Relaxed structures: Fm-3m Pt(100) on I41/a SrZnF4(001)

4 cells of Pt(100) on 1 of SrZnF4(001), with [01-1] along [100]; the film is strained by −2.5% and −2.5% in the plane and +3.7% along its normal. The learned potential PET-MAD placed the film on the substrate, for up to three pairs of terminations. DFT then relaxed up to 6 Å on each side of the interface, with the rest of the substrate held and the rest of the film rigid, and the same atoms of each slab alone.

The slab of I41/a SrZnF4(001) alone (28 F, 7 Sr and 7 Zn atoms), relaxed in r2SCAN+rVV10:
42
Lattice="5.4266 0 0 0 5.4266 0 0 0 33.6" pbc="T T F"
F 4.369 1.279 7.18
F 1.059 4.148 7.181
Zn 5.425 0 8.079
Sr 2.713 2.712 8.134
F 1.378 0.928 9.078
F 4.059 4.487 9.086
F 4.037 1.826 10.047
F 1.401 3.589 10.052
Zn 0 2.714 11.023
Sr 2.713 5.425 11.008
F 0.899 1.335 12.009
F 4.529 4.092 12.011
F 3.623 1.348 12.91
F 1.803 4.079 12.91
Sr 0 0 13.913
Zn 2.713 2.713 13.913
F 1.348 1.803 14.915
F 4.079 3.623 14.915
F 4.079 0.91 15.798
F 1.348 4.517 15.798
Zn 2.713 0 16.8
Sr 0 2.713 16.8
F 1.803 1.366 17.803
F 3.623 4.061 17.803
F 4.517 1.366 18.685
F 0.91 4.061 18.685
Zn 0 0 19.688
Sr 2.713 2.713 19.688
F 1.366 0.91 20.69
F 4.061 4.517 20.69
F 4.049 1.808 21.587
F 1.383 3.613 21.591
Zn 0 2.711 22.566
Sr 2.713 5.425 22.595
F 4.556 4.112 23.548
F 0.886 1.325 23.553
F 3.658 1.345 24.517
F 1.789 4.097 24.527
Sr 0.004 0.001 25.468
Zn 2.72 2.714 25.517
F 1.44 1.659 26.419
F 4.001 3.769 26.42

The strained slab of Fm-3m Pt(100) alone (24 Pt atoms), relaxed in r2SCAN+rVV10:
24
Lattice="5.4266 0 0 0 5.4266 0 0 0 24" pbc="T T F"
Pt 1.422 1.264 6.96
Pt 4.135 1.263 6.96
Pt 1.42 3.977 6.96
Pt 4.134 3.976 6.96
Pt 0.065 2.619 8.948
Pt 2.778 2.619 8.947
Pt 0.065 5.332 8.947
Pt 2.778 5.332 8.947
Pt 1.421 1.26 10.969
Pt 4.135 1.26 10.969
Pt 1.421 3.974 10.969
Pt 4.134 3.973 10.969
Pt 0.065 2.614 13.012
Pt 2.778 2.614 13.012
Pt 0.065 5.328 13.012
Pt 2.778 5.328 13.012
Pt 1.42 1.257 15.046
Pt 4.133 1.257 15.046
Pt 1.42 3.97 15.046
Pt 4.133 3.97 15.046
Pt 0.064 2.616 17.03
Pt 2.777 2.616 17.03
Pt 0.064 5.33 17.03
Pt 2.777 5.33 17.03
